Relaxed point defects in LaSiTe3 (P21/c)

Each is one defect in a periodic cell, named by the atoms that it adds and removes. Nearby atoms may have rearranged, and its site needn't be the most stable one. Unless it was free, the lattice is the bulk crystal's, which may come from another functional.

One La vacancy (La11Si12Te36, charge -3), loosely relaxed in r2SCAN+rVV10:
59
Lattice="-7.3719 8.4624 0.0007 -7.6982 0 -10.2878 -7.0456 -8.4624 10.2893" pbc="T T T"
Te -10.329 2.694 -9.731
La -10.991 5.306 -7.703
Te -13.988 4.009 -7.467
Si -11.711 0.821 -5.803
Te -10.13 2.725 -5.757
Te -8.64 -1.601 -5.714
Te -13.792 1.539 -4.553
Te -12.363 -2.658 -4.527
Si -10.656 -0.802 -4.525
Te -12.331 5.869 -4.51
Si -10.643 7.732 -4.504
Te -6.287 1.629 -4.412
Te -15.835 4.436 -2.857
Te -8.462 4.426 -2.842
La -11.486 3.207 -2.668
La -11.519 -5.274 -2.621
La -14.518 -1.059 -2.566
La -7.208 -1.029 -2.624
Te -17.5 0.242 -2.319
Te -10.207 0.227 -2.291
Te -2.742 0.227 -2.266
Te -13.596 -6.926 -0.69
Te -13.66 1.549 -0.653
Si -15.27 -5.082 -0.579
Te -12.205 -2.668 -0.637
Te -6.31 1.517 -0.605
Si -15.3 3.443 -0.641
Si -7.913 3.437 -0.625
Te -12.21 5.843 -0.641
Te -9.935 -5.821 0.61
Si -6.83 -3.442 0.633
Te -15.796 -1.604 0.638
Te -9.933 2.638 0.63
Si -6.88 5.071 0.631
Si -14.162 -3.518 0.714
Te -8.493 -1.569 0.654
Te -8.449 6.967 0.702
Te -19.181 -0.159 2.285
Te -12.01 -0.205 2.27
Te -4.611 -0.228 2.297
La -10.797 -3.218 2.568
La -15.087 1.009 2.579
La -7.575 1.038 2.576
La -10.599 5.316 2.571
Te -6.252 -4.494 2.814
Te -13.656 -4.581 2.867
Si -11.406 -7.622 4.492
Te -9.761 -5.711 4.548
Te -8.365 -1.626 4.509
Si -11.445 0.785 4.473
Te -9.802 2.682 4.503
Te -15.673 -1.629 4.573
Te -13.472 1.575 5.704
Te -12.002 -2.67 5.799
Si -10.358 -0.792 5.771
Te -8.046 -4.014 7.474
La -11.062 -5.243 7.797
La -14.234 -1.048 7.752
Te -11.918 -2.566 9.655

One La vacancy (La11Si12Te36, charge -2, atomic moments summing to 0.6 μB), loosely relaxed in r2SCAN+rVV10:
59
Lattice="-7.3719 8.4624 0.0007 -7.6982 0 -10.2878 -7.0456 -8.4624 10.2893" pbc="T T T"
Te -10.318 2.674 -9.714
La -10.988 5.31 -7.704
Te -13.99 4.014 -7.46
Si -11.712 0.822 -5.808
Te -10.127 2.723 -5.752
Te -8.639 -1.599 -5.745
Te -13.786 1.541 -4.552
Te -12.363 -2.661 -4.532
Si -10.654 -0.81 -4.534
Te -12.335 5.866 -4.518
Si -10.646 7.727 -4.496
Te -6.292 1.642 -4.404
Te -15.826 4.438 -2.87
Te -8.467 4.434 -2.835
La -11.492 3.207 -2.662
La -11.521 -5.277 -2.623
La -14.521 -1.06 -2.571
La -7.212 -1.032 -2.619
Te -17.511 0.231 -2.317
Te -10.206 0.224 -2.301
Te -2.732 0.219 -2.262
Te -13.589 -6.944 -0.675
Te -13.666 1.546 -0.651
Si -15.264 -5.1 -0.568
Te -12.2 -2.658 -0.639
Te -6.292 1.52 -0.616
Si -15.3 3.444 -0.648
Si -7.916 3.426 -0.625
Te -12.214 5.844 -0.646
Te -9.936 -5.815 0.609
Si -6.834 -3.437 0.631
Te -15.805 -1.606 0.627
Te -8.492 -1.558 0.642
Te -9.934 2.629 0.63
Si -6.88 5.057 0.629
Si -14.159 -3.508 0.704
Te -8.464 6.954 0.696
Te -12.021 -0.205 2.266
Te -4.616 -0.217 2.289
Te -19.176 -0.137 2.299
La -10.771 -3.198 2.572
La -15.091 1.006 2.574
La -7.583 1.04 2.582
La -10.627 5.306 2.569
Te -6.273 -4.493 2.814
Te -13.662 -4.551 2.874
Si -11.403 -7.596 4.509
Te -8.36 -1.626 4.516
Si -11.452 0.782 4.472
Te -9.807 2.678 4.504
Te -9.743 -5.703 4.553
Te -15.68 -1.626 4.567
Te -13.474 1.574 5.707
Te -12.005 -2.686 5.799
Si -10.363 -0.797 5.768
Te -8.021 -4.034 7.482
La -14.218 -1.046 7.741
La -11.044 -5.24 7.813
Te -11.916 -2.564 9.668

One Si vacancy (La12Si11Te36, charge +2), loosely relaxed in r2SCAN+rVV10:
59
Lattice="-7.3719 8.4624 0.0007 -7.6982 0 -10.2878 -7.0456 -8.4624 10.2893" pbc="T T T"
Te -10.118 2.686 -9.674
La -7.919 0.943 -7.744
La -11.006 5.278 -7.714
Te -13.991 4.031 -7.454
Te -8.694 -1.621 -5.75
Si -11.746 0.804 -5.808
Te -10.081 2.673 -5.808
Te -6.349 1.75 -4.703
Te -13.751 1.699 -4.586
Si -10.699 -0.777 -4.485
Te -12.322 5.812 -4.536
Si -10.644 7.665 -4.521
Te -12.355 -2.656 -4.309
Te -8.411 4.441 -2.902
Te -15.813 4.467 -2.898
La -11.382 -5.32 -2.655
La -14.591 -0.863 -2.667
La -7.211 -1.019 -2.637
La -11.415 3.232 -2.596
Te -17.579 0.203 -2.257
Te -2.731 0.215 -2.311
Te -10.226 0.194 -2.245
Te -13.585 -6.93 -0.658
Si -15.188 -5.037 -0.703
Te -6.227 1.534 -0.722
Si -7.878 3.421 -0.691
Si -15.3 3.508 -0.657
Te -12.215 5.886 -0.656
Te -13.651 1.621 -0.647
Te -10.009 -5.671 0.547
Te -13.659 -3.28 0.494
Te -15.796 -1.511 0.528
Si -6.841 -3.373 0.621
Te -8.537 -1.531 0.626
Te -9.893 2.639 0.591
Si -6.805 5.002 0.603
Te -8.461 6.878 0.586
Te -19.238 -0.196 2.239
Te -11.955 -0.301 2.258
Te -4.548 -0.201 2.258
La -14.921 1.08 2.541
La -7.543 1.072 2.528
La -10.665 5.266 2.528
Te -6.314 -4.388 2.842
La -10.472 -3.216 2.779
Te -13.523 -4.657 3.015
Si -11.348 -7.659 4.457
Te -15.682 -1.597 4.473
Si -11.426 0.763 4.458
Te -9.799 2.667 4.486
Te -9.638 -5.824 4.562
Te -8.255 -1.523 4.584
Te -13.419 1.58 5.725
Te -11.943 -2.709 5.788
Si -10.342 -0.791 5.784
Te -8.035 -3.941 7.435
La -11.036 -5.262 7.721
La -14.187 -1.067 7.682
Te -11.837 -2.635 9.654

One Si vacancy (La12Si11Te36, charge -2), loosely relaxed in r2SCAN+rVV10:
59
Lattice="-7.3719 8.4624 0.0007 -7.6982 0 -10.2878 -7.0456 -8.4624 10.2893" pbc="T T T"
Te -10.03 2.856 -9.655
La -7.891 1.104 -7.747
La -10.862 5.293 -7.723
Te -13.948 3.995 -7.421
Te -8.664 -1.585 -5.764
Si -11.752 0.789 -5.79
Te -10.101 2.667 -5.72
Te -12.357 -2.711 -4.585
Si -10.708 -0.833 -4.52
Te -13.795 1.542 -4.546
Te -6.373 1.66 -4.487
Te -12.316 5.81 -4.475
Si -10.662 7.701 -4.443
Te -15.86 4.434 -2.891
Te -8.466 4.532 -2.807
La -11.552 -5.321 -2.581
La -7.204 -1.046 -2.602
La -11.429 3.172 -2.582
La -14.561 -1.143 -2.549
Te -17.579 0.149 -2.387
Te -10.245 0.131 -2.267
Te -2.714 0.229 -2.235
Te -12.427 -2.892 -0.659
Te -13.682 1.533 -0.691
Si -15.315 3.427 -0.683
Te -13.66 -6.778 -0.568
Te -6.255 1.549 -0.636
Si -7.898 3.445 -0.639
Te -12.217 5.825 -0.629
Si -14.749 -4.26 -0.014
Te -9.947 -5.882 0.558
Si -6.857 -3.469 0.619
Te -15.844 -1.679 0.558
Te -8.507 -1.582 0.605
Te -9.91 2.61 0.607
Si -6.81 5.009 0.666
Te -8.447 6.902 0.675
Te -12.054 -0.245 2.224
Te -4.517 -0.17 2.243
La -10.872 -3.251 2.445
Te -19.291 -0.183 2.365
Te -13.882 -4.424 2.54
La -15.094 0.905 2.453
La -7.549 1.017 2.574
La -10.703 5.258 2.559
Te -6.296 -4.552 2.788
Si -11.479 0.749 4.432
Te -9.748 -5.722 4.511
Te -8.398 -1.688 4.452
Te -9.807 2.625 4.452
Si -11.405 -7.62 4.572
Te -15.702 -1.582 4.581
Si -10.405 -0.863 5.689
Te -13.469 1.586 5.711
Te -12.07 -2.752 5.751
Te -7.956 -4.063 7.73
La -10.955 -5.227 7.818
La -14.096 -0.924 7.816
Te -11.865 -2.598 9.704

One Si vacancy (La12Si11Te36, charge -4), loosely relaxed in r2SCAN+rVV10:
59
Lattice="-7.3719 8.4624 0.0007 -7.6982 0 -10.2878 -7.0456 -8.4624 10.2893" pbc="T T T"
Te -10.195 2.828 -9.679
La -7.973 1.188 -7.873
La -10.879 5.296 -7.796
Te -13.978 4.002 -7.43
Te -8.653 -1.53 -5.789
Si -11.765 0.789 -5.782
Te -10.128 2.681 -5.759
Te -12.328 -2.713 -4.547
Si -10.689 -0.823 -4.523
Te -13.805 1.5 -4.525
Te -12.341 5.78 -4.474
Si -10.691 7.676 -4.47
Te -6.361 1.622 -4.396
Te -15.842 4.432 -2.877
Te -8.469 4.502 -2.829
La -7.178 -1.047 -2.575
La -11.442 3.168 -2.6
La -11.564 -5.323 -2.511
La -14.487 -1.215 -2.43
Te -17.448 0.191 -2.388
Te -10.196 0.179 -2.289
Te -2.754 0.193 -2.255
Te -13.684 -6.89 -0.671
Te -13.644 1.559 -0.666
Si -15.315 3.418 -0.667
Si -7.893 3.445 -0.65
Te -12.261 -2.853 -0.634
Te -6.27 1.544 -0.619
Te -12.21 5.801 -0.619
Si -14.747 -4.247 -0.014
Te -9.934 -5.908 0.58
Si -6.86 -3.47 0.63
Te -8.487 -1.573 0.591
Te -9.915 2.632 0.597
Si -6.809 5.018 0.65
Te -15.822 -1.585 0.653
Te -8.478 6.879 0.651
Te -12.014 -0.215 2.233
Te -4.556 -0.21 2.27
La -10.945 -3.282 2.436
Te -19.435 -0.226 2.377
La -15.057 0.906 2.491
La -7.578 1.02 2.553
La -10.686 5.261 2.58
Te -13.784 -4.497 2.722
Te -6.293 -4.522 2.813
Te -8.416 -1.655 4.366
Si -11.445 0.761 4.45
Te -9.795 -5.791 4.485
Te -9.791 2.654 4.466
Si -11.471 -7.659 4.555
Te -15.726 -1.621 4.571
Si -10.342 -0.828 5.715
Te -13.451 1.603 5.701
Te -12.017 -2.696 5.779
Te -8.036 -3.988 7.531
La -10.872 -5.204 7.826
La -14.123 -0.924 7.776
Te -11.872 -2.576 9.684

One Si vacancy (La12Si11Te36, charge +1, atomic moments summing to 0.6 μB), relaxed in r2SCAN+rVV10:
59
Lattice="-7.3719 8.4624 0.0007 -7.6982 0 -10.2878 -7.0456 -8.4624 10.2893" pbc="T T T"
Te -10.056 2.745 -9.681
La -10.928 5.322 -7.757
La -7.91 0.976 -7.728
Te -13.941 4.05 -7.447
Si -11.746 0.825 -5.777
Te -10.076 2.69 -5.788
Te -8.718 -1.612 -5.735
Te -13.758 1.695 -4.552
Te -6.352 1.71 -4.646
Si -10.716 -0.771 -4.46
Te -12.316 5.782 -4.519
Si -10.646 7.643 -4.511
Te -12.399 -2.626 -4.302
Te -8.396 4.407 -2.891
Te -15.863 4.473 -2.877
La -7.19 -1.021 -2.616
La -14.661 -0.872 -2.594
La -11.394 3.216 -2.577
La -11.479 -5.273 -2.547
Te -17.629 0.234 -2.32
Te -2.72 0.219 -2.31
Te -10.222 0.179 -2.216
Te -13.626 -7.035 -0.664
Si -15.101 -5.027 -0.72
Te -6.224 1.542 -0.674
Si -7.878 3.425 -0.659
Si -15.298 3.503 -0.656
Te -13.636 1.631 -0.646
Te -12.206 5.876 -0.636
Te -13.38 -3.373 0.266
Te -15.91 -1.406 0.519
Te -9.977 -5.723 0.568
Si -6.843 -3.381 0.63
Te -8.515 -1.518 0.633
Te -9.899 2.637 0.609
Si -6.805 5.014 0.621
Te -8.469 6.878 0.614
Te -11.978 -0.318 2.235
Te -19.294 -0.201 2.262
Te -4.542 -0.172 2.281
La -14.958 1.024 2.504
La -10.703 5.274 2.543
La -7.541 1.101 2.56
Te -13.405 -4.632 2.793
La -10.456 -3.228 2.752
Te -6.352 -4.398 2.857
Si -11.445 0.788 4.412
Si -11.372 -7.686 4.478
Te -15.677 -1.619 4.495
Te -9.825 2.704 4.493
Te -9.67 -5.844 4.554
Te -8.26 -1.511 4.58
Si -10.367 -0.767 5.731
Te -13.427 1.578 5.716
Te -11.94 -2.717 5.766
Te -8.039 -3.967 7.418
La -11.041 -5.266 7.712
La -14.183 -1.084 7.654
Te -11.848 -2.635 9.645

One Si vacancy (La12Si11Te36, charge -1, atomic moments summing to 0.6 μB), loosely relaxed in r2SCAN+rVV10:
59
Lattice="-7.3719 8.4624 0.0007 -7.6982 0 -10.2878 -7.0456 -8.4624 10.2893" pbc="T T T"
Te -10.068 2.762 -9.729
La -7.899 1.102 -7.708
La -10.778 5.253 -7.727
Te -13.89 3.979 -7.437
Te -8.648 -1.584 -5.758
Si -11.764 0.758 -5.793
Te -10.117 2.641 -5.726
Te -12.32 -2.757 -4.569
Si -10.705 -0.85 -4.517
Te -13.8 1.522 -4.546
Te -6.402 1.705 -4.539
Te -12.316 5.823 -4.496
Si -10.681 7.718 -4.42
Te -15.803 4.425 -2.902
Te -8.493 4.497 -2.809
La -11.44 -5.342 -2.575
La -7.228 -1.026 -2.614
La -11.475 3.19 -2.591
La -14.409 -1.125 -2.513
Te -17.462 0.107 -2.351
Te -10.296 0.132 -2.261
Te -2.733 0.246 -2.212
Te -12.427 -2.973 -0.668
Si -15.298 3.453 -0.665
Te -13.553 -6.924 -0.552
Te -6.272 1.546 -0.647
Te -13.645 1.581 -0.646
Si -7.902 3.453 -0.624
Te -12.234 5.849 -0.633
Si -14.731 -4.675 -0.235
Te -9.935 -5.865 0.577
Si -6.865 -3.426 0.632
Te -8.549 -1.57 0.604
Te -15.854 -1.45 0.601
Te -9.91 2.616 0.62
Si -6.787 5.013 0.672
Te -8.434 6.903 0.687
Te -4.527 -0.189 2.239
Te -14.219 -4.19 2.332
Te -12.065 -0.224 2.273
La -10.924 -3.231 2.435
Te -19.3 -0.208 2.388
La -15.051 1.056 2.549
La -7.552 1.011 2.576
La -10.676 5.26 2.563
Te -6.281 -4.472 2.815
Te -8.419 -1.729 4.433
Te -9.784 -5.677 4.523
Si -11.459 0.75 4.492
Te -9.783 2.617 4.479
Si -11.409 -7.607 4.574
Te -15.706 -1.518 4.6
Te -12.091 -2.752 5.744
Si -10.379 -0.896 5.724
Te -13.443 1.604 5.767
Te -7.968 -4.038 7.714
La -11.018 -5.234 7.801
La -14.178 -1.001 7.759
Te -11.851 -2.585 9.686

One Si vacancy (La12Si11Te36, charge -3, atomic moments summing to 0.6 μB), loosely relaxed in r2SCAN+rVV10:
59
Lattice="-7.3719 8.4624 0.0007 -7.6982 0 -10.2878 -7.0456 -8.4624 10.2893" pbc="T T T"
Te -10.117 2.846 -9.668
La -7.942 1.149 -7.818
La -10.881 5.298 -7.771
Te -13.967 4.002 -7.429
Te -8.656 -1.555 -5.777
Si -11.76 0.794 -5.784
Te -10.121 2.684 -5.748
Te -12.336 -2.71 -4.559
Si -10.694 -0.823 -4.522
Te -13.802 1.523 -4.533
Te -12.33 5.796 -4.475
Si -10.676 7.688 -4.459
Te -6.364 1.645 -4.439
Te -15.859 4.434 -2.88
Te -8.464 4.515 -2.818
La -7.192 -1.045 -2.587
La -11.436 3.172 -2.593
La -11.566 -5.324 -2.542
La -14.518 -1.176 -2.484
Te -17.512 0.173 -2.387
Te -10.218 0.16 -2.278
Te -2.737 0.209 -2.245
Te -13.658 1.549 -0.674
Si -15.318 3.42 -0.674
Te -13.679 -6.84 -0.631
Te -12.342 -2.878 -0.643
Te -6.259 1.548 -0.624
Si -7.897 3.444 -0.645
Te -12.216 5.812 -0.626
Si -14.75 -4.249 -0.012
Te -9.939 -5.907 0.571
Si -6.861 -3.469 0.623
Te -15.824 -1.638 0.608
Te -8.5 -1.576 0.6
Te -9.915 2.624 0.604
Si -6.813 5.017 0.654
Te -8.471 6.889 0.655
Te -12.026 -0.237 2.229
Te -4.538 -0.188 2.259
La -10.898 -3.279 2.44
Te -19.368 -0.2 2.367
La -15.068 0.904 2.475
Te -13.829 -4.459 2.621
La -7.566 1.019 2.564
La -10.694 5.262 2.572
Te -6.294 -4.536 2.799
Te -8.4 -1.673 4.415
Si -11.457 0.751 4.441
Te -9.769 -5.762 4.502
Te -9.8 2.641 4.463
Si -11.44 -7.641 4.562
Te -15.721 -1.611 4.566
Si -10.369 -0.848 5.705
Te -13.457 1.589 5.705
Te -12.042 -2.726 5.766
Te -7.987 -4.027 7.643
La -10.911 -5.216 7.826
La -14.115 -0.925 7.795
Te -11.869 -2.582 9.693

One Te vacancy (La12Si12Te35, charge +2), relaxed in r2SCAN+rVV10:
59
Lattice="-7.3719 8.4624 0.0007 -7.6982 0 -10.2878 -7.0456 -8.4624 10.2893" pbc="T T T"
Te -10.254 2.589 -9.651
La -10.963 5.266 -7.752
La -7.867 1.024 -7.72
Te -13.978 4.005 -7.41
Te -8.66 -1.589 -5.758
Te -10.11 2.665 -5.791
Si -11.78 0.794 -5.701
Te -6.397 1.58 -4.563
Te -12.319 5.79 -4.552
Te -12.308 -2.709 -4.541
Si -10.669 -0.805 -4.462
Si -10.664 7.679 -4.492
Te -13.734 1.595 -4.322
Te -15.846 4.411 -2.883
Te -8.294 4.416 -2.88
La -14.591 -1.213 -2.68
La -7.174 -1.044 -2.665
La -11.241 3.275 -2.653
La -11.498 -5.312 -2.617
Te -17.506 0.201 -2.359
Te -2.75 0.218 -2.286
Te -10.171 0.21 -2.239
Te -12.196 -2.662 -0.677
Te -12.112 5.893 -0.692
Te -13.637 -6.904 -0.621
Si -15.303 -5.034 -0.619
Te -6.314 1.464 -0.6
Si -7.898 3.404 -0.63
Si -8.399 -4.268 -0.456
Te -9.941 -5.85 0.638
Si -14.208 -3.418 0.616
Te -8.446 -1.747 0.589
Te -15.758 -1.443 0.566
Te -9.974 2.655 0.579
Si -6.805 4.996 0.649
Te -8.432 6.899 0.637
Si -6.563 -3.542 0.67
Te -12.071 -0.154 2.177
Te -19.214 -0.163 2.251
Te -4.644 -0.211 2.37
La -10.796 -3.183 2.58
La -7.598 1.084 2.581
La -10.617 5.301 2.588
Te -6.18 -4.602 2.845
La -15.088 0.973 2.775
Te -13.759 -4.419 2.853
Si -11.459 0.788 4.413
Si -11.398 -7.656 4.498
Te -8.334 -1.623 4.469
Te -9.787 2.666 4.486
Te -9.822 -5.707 4.557
Te -15.707 -1.673 4.573
Si -10.362 -0.795 5.707
Te -13.455 1.571 5.742
Te -12.002 -2.676 5.776
Te -8.143 -4.106 7.421
La -11.172 -5.296 7.737
La -14.163 -1.031 7.741
Te -11.835 -2.642 9.688

One Te vacancy (La12Si12Te35, charge -2), relaxed in r2SCAN+rVV10:
59
Lattice="-7.3719 8.4624 0.0007 -7.6982 0 -10.2878 -7.0456 -8.4624 10.2893" pbc="T T T"
Te -10.256 2.627 -9.689
La -7.967 0.937 -7.683
La -11.005 5.249 -7.681
Te -13.972 3.975 -7.479
Te -8.685 -1.534 -5.937
Te -10.117 2.658 -5.766
Si -11.645 0.636 -5.391
Te -13.866 1.66 -4.656
Te -6.385 1.64 -4.584
Te -12.384 5.746 -4.485
Si -10.727 7.619 -4.489
Te -12.087 -2.518 -4.394
Si -10.906 -0.403 -3.388
La -7.688 -0.985 -2.944
Te -15.842 4.36 -2.901
Te -8.458 4.383 -2.855
La -11.477 -5.253 -2.61
La -14.265 -0.927 -2.642
La -11.464 2.998 -2.643
Te -2.749 0.217 -2.316
Te -17.445 0.25 -2.33
Te -6.296 1.411 -0.761
Te -13.662 -6.912 -0.688
Si -15.294 -5.007 -0.666
Si -7.873 3.357 -0.66
Te -12.171 5.791 -0.661
Te -12.161 -2.659 -0.575
Te -13.614 1.591 -0.603
Si -15.269 3.467 -0.644
Te -8.555 -1.515 0.528
Te -9.921 2.533 0.522
Te -8.442 6.871 0.516
Te -9.898 -5.846 0.617
Si -14.206 -3.445 0.649
Si -6.828 -3.36 0.582
Si -6.803 4.978 0.598
Te -15.826 -1.544 0.667
Te -19.296 -0.224 2.253
Te -11.995 -0.246 2.293
Te -4.548 -0.22 2.538
La -7.561 1.026 2.532
La -10.607 5.35 2.546
La -10.661 -3.217 2.555
La -14.939 1.073 2.593
Te -13.653 -4.498 2.836
Te -6.314 -4.352 2.832
Te -9.822 2.7 4.445
Si -11.432 -7.71 4.481
Te -9.788 -5.804 4.525
Te -15.736 -1.607 4.544
Te -8.346 -1.603 4.489
Si -11.439 0.793 4.487
Te -13.463 1.606 5.725
Te -11.973 -2.681 5.758
Si -10.329 -0.774 5.777
Te -8.116 -3.923 7.442
La -11.072 -5.276 7.711
La -14.208 -1.078 7.674
Te -11.846 -2.639 9.632

One Te vacancy (La12Si12Te35, charge -4), relaxed in r2SCAN+rVV10:
59
Lattice="-7.3719 8.4624 0.0007 -7.6982 0 -10.2878 -7.0456 -8.4624 10.2893" pbc="T T T"
Te -10.317 2.619 -9.721
La -11.584 5.222 -7.959
La -8.04 1.102 -7.679
Te -14.152 3.466 -7.265
Te -10.279 2.745 -5.799
Te -8.628 -1.609 -5.651
Si -11.816 0.761 -5.658
Te -6.462 1.604 -4.558
Te -12.362 5.88 -4.576
Si -10.678 7.746 -4.624
Te -12.216 -2.736 -4.375
Si -10.641 -0.772 -4.394
Te -13.715 1.433 -4.187
Te -8.43 4.517 -2.746
La -14.574 -1.182 -2.525
La -7.203 -1.143 -2.501
La -11.614 3.384 -2.476
Te -15.354 4.115 -2.546
La -11.167 -5.262 -2.408
Te -17.472 0.187 -2.369
Te -2.78 0.275 -2.397
Te -10.104 0.333 -2.223
Si -15.342 -5.016 -0.662
Si -14.134 2.633 -0.707
Te -13.673 -6.866 -0.628
Te -12.259 -2.594 -0.599
Te -4.743 -2.387 -0.589
Te -6.362 1.597 -0.633
Si -7.76 3.73 -0.43
Si -6.561 -3.853 0.456
Te -8.388 -1.946 0.544
Te -9.97 2.877 0.549
Te -10.118 -5.72 0.641
Si -14.302 -3.403 0.638
Te -15.902 -1.491 0.559
Te -8.47 7.004 0.706
Si -6.586 5.235 1.019
Te -11.96 -0.049 2.206
La -15.13 1.348 2.189
Te -19.493 -0.146 2.254
La -7.975 0.844 2.285
La -10.751 -3.205 2.445
Te -4.801 -0.278 2.475
La -10.579 5.344 2.644
Te -13.809 -4.402 2.857
Te -6.102 -4.448 2.886
Si -11.484 -7.594 4.429
Te -9.819 -5.706 4.423
Te -15.722 -1.413 4.388
Te -8.327 -1.656 4.482
Si -11.431 0.875 4.478
Te -9.685 2.672 4.535
Te -12.048 -2.637 5.651
Si -10.354 -0.789 5.685
Te -13.313 1.673 5.905
Te -8.177 -4.075 7.377
La -11.248 -5.241 7.632
La -14.192 -1.029 7.689
Te -11.808 -2.642 9.361

One Te vacancy (La12Si12Te35, charge +1, atomic moments summing to 0.5 μB), loosely relaxed in r2SCAN+rVV10:
59
Lattice="-7.3719 8.4624 0.0007 -7.6982 0 -10.2878 -7.0456 -8.4624 10.2893" pbc="T T T"
Te -10.242 2.612 -9.662
La -7.894 1.036 -7.715
La -10.944 5.267 -7.746
Te -13.946 4.049 -7.417
Te -8.66 -1.599 -5.755
Te -10.106 2.677 -5.776
Si -11.767 0.795 -5.699
Te -6.409 1.582 -4.558
Te -12.3 -2.718 -4.547
Si -10.663 -0.811 -4.465
Te -12.318 5.782 -4.517
Si -10.67 7.675 -4.491
Te -13.73 1.606 -4.323
Te -8.314 4.424 -2.869
La -14.588 -1.222 -2.711
Te -15.887 4.45 -2.738
La -11.461 -5.351 -2.622
La -7.172 -1.035 -2.599
La -11.253 3.273 -2.626
Te -17.502 0.162 -2.386
Te -2.748 0.228 -2.294
Te -10.188 0.219 -2.244
Te -12.176 -2.698 -0.703
Te -12.188 5.824 -0.663
Te -13.641 -6.923 -0.634
Si -15.288 -5.038 -0.641
Te -6.242 1.538 -0.624
Si -7.885 3.418 -0.622
Si -8.699 -4.214 -0.271
Si -14.191 -3.436 0.607
Te -15.723 -1.445 0.563
Te -17.298 2.281 0.643
Te -9.947 2.648 0.596
Si -6.803 5.023 0.646
Te -8.453 6.904 0.633
Si -6.77 -3.426 0.683
Te -8.334 -1.386 0.686
Te -12.046 -0.196 2.177
La -10.628 -3.269 2.323
Te -19.319 -0.247 2.297
Te -4.602 -0.188 2.361
La -7.543 1.114 2.638
La -10.657 5.295 2.576
Te -6.241 -4.544 2.826
Te -13.685 -4.429 2.826
La -15.021 0.972 2.769
Si -11.434 0.771 4.399
Si -11.42 -7.67 4.497
Te -9.835 -5.726 4.51
Te -8.315 -1.646 4.477
Te -9.785 2.676 4.501
Te -15.709 -1.674 4.57
Te -12.011 -2.69 5.729
Si -10.357 -0.833 5.68
Te -13.43 1.562 5.732
Te -8.132 -4.119 7.394
La -11.174 -5.27 7.692
La -14.154 -1.039 7.718
Te -11.838 -2.626 9.671

One Te vacancy (La12Si12Te35, charge -1, atomic moments summing to 0.4 μB), loosely relaxed in r2SCAN+rVV10:
59
Lattice="-7.3719 8.4624 0.0007 -7.6982 0 -10.2878 -7.0456 -8.4624 10.2893" pbc="T T T"
Te -10.266 2.635 -9.667
La -7.952 1.041 -7.704
La -11.014 5.263 -7.689
Te -14.016 4.011 -7.42
Te -8.704 -1.46 -5.792
Te -10.107 2.681 -5.758
Si -11.589 0.627 -5.501
Te -13.749 1.577 -4.546
Te -6.402 1.644 -4.544
Te -12.351 5.769 -4.512
Si -10.698 7.658 -4.503
Te -12.159 -2.57 -4.419
Si -10.444 -0.671 -3.889
Te -15.878 4.4 -2.899
La -7.377 -1.052 -2.757
Te -8.437 4.424 -2.837
La -11.497 -5.271 -2.614
La -14.47 -1.02 -2.614
La -11.441 3.152 -2.609
Te -17.516 0.224 -2.316
Te -2.759 0.221 -2.308
Te -13.671 -6.92 -0.661
Te -6.287 1.476 -0.678
Te -13.634 1.558 -0.658
Si -15.305 3.44 -0.675
Te -12.265 5.864 -0.726
Si -15.297 -5.013 -0.642
Te -12.175 -2.623 -0.639
Si -7.905 3.391 -0.629
Te -8.553 -1.498 0.544
Te -9.958 2.56 0.535
Te -9.927 -5.854 0.61
Si -14.193 -3.422 0.624
Si -6.875 -3.385 0.568
Te -15.848 -1.548 0.639
Si -6.842 5.002 0.643
Te -8.484 6.89 0.614
Te -19.354 -0.232 2.289
Te -12.006 -0.246 2.28
La -10.651 -3.199 2.544
Te -4.532 -0.23 2.452
La -7.525 1.02 2.567
La -14.962 1.068 2.563
La -10.633 5.302 2.607
Te -13.643 -4.455 2.822
Te -6.315 -4.378 2.799
Si -11.451 -7.68 4.493
Te -9.8 -5.788 4.501
Te -15.723 -1.6 4.526
Te -8.334 -1.604 4.51
Si -11.446 0.774 4.477
Te -9.79 2.651 4.474
Te -13.469 1.595 5.715
Te -11.994 -2.692 5.768
Si -10.351 -0.797 5.772
Te -8.119 -4.001 7.431
La -11.11 -5.277 7.715
La -14.211 -1.053 7.687
Te -11.887 -2.638 9.659

One Te vacancy (La12Si12Te35, charge -5, atomic moments summing to 0.5 μB), relaxed in r2SCAN+rVV10:
59
Lattice="-7.3719 8.4624 0.0007 -7.6982 0 -10.2878 -7.0456 -8.4624 10.2893" pbc="T T T"
Te -10.317 2.626 -9.723
La -11.607 5.228 -7.973
La -8.032 1.09 -7.684
Te -14.163 3.492 -7.267
Te -10.246 2.758 -5.818
Te -8.626 -1.632 -5.678
Si -11.782 0.774 -5.723
Te -6.448 1.583 -4.554
Te -12.345 5.869 -4.573
Si -10.671 7.745 -4.608
Te -12.248 -2.7 -4.38
Si -10.636 -0.767 -4.443
Te -13.683 1.452 -4.257
Te -8.442 4.512 -2.731
La -7.2 -1.199 -2.462
La -14.521 -1.047 -2.458
La -11.625 3.333 -2.475
Te -15.353 4.069 -2.521
La -11.157 -5.222 -2.407
Te -17.488 0.208 -2.359
Te -2.809 0.273 -2.368
Te -10.098 0.318 -2.264
Si -14.064 2.402 -0.768
Si -15.348 -4.994 -0.659
Te -6.337 1.6 -0.652
Te -13.693 -6.855 -0.624
Te -12.273 -2.566 -0.566
Te -12.139 5.947 -0.575
Si -7.754 3.711 -0.429
Si -14.018 4.43 0.407
Te -9.947 2.83 0.542
Te -10.112 -5.662 0.616
Te -8.443 -1.837 0.558
Te -15.933 -1.512 0.59
Si -14.31 -3.403 0.665
Te -8.482 7 0.688
Si -6.597 5.238 1.012
La -15.131 1.362 2.147
Te -12.029 -0.038 2.242
Te -19.481 -0.139 2.259
La -7.94 0.815 2.303
La -10.723 -3.155 2.443
Te -4.734 -0.252 2.401
La -10.633 5.321 2.602
Te -6.132 -4.465 2.899
Te -13.78 -4.411 2.872
Si -11.463 -7.59 4.435
Te -9.814 -5.689 4.439
Te -15.679 -1.374 4.444
Te -8.344 -1.65 4.496
Si -11.457 0.899 4.5
Te -9.705 2.691 4.534
Te -12.041 -2.632 5.647
Si -10.366 -0.766 5.698
Te -13.297 1.701 5.972
Te -8.168 -3.979 7.412
La -11.226 -5.225 7.632
La -14.21 -1.023 7.69
Te -11.808 -2.634 9.354
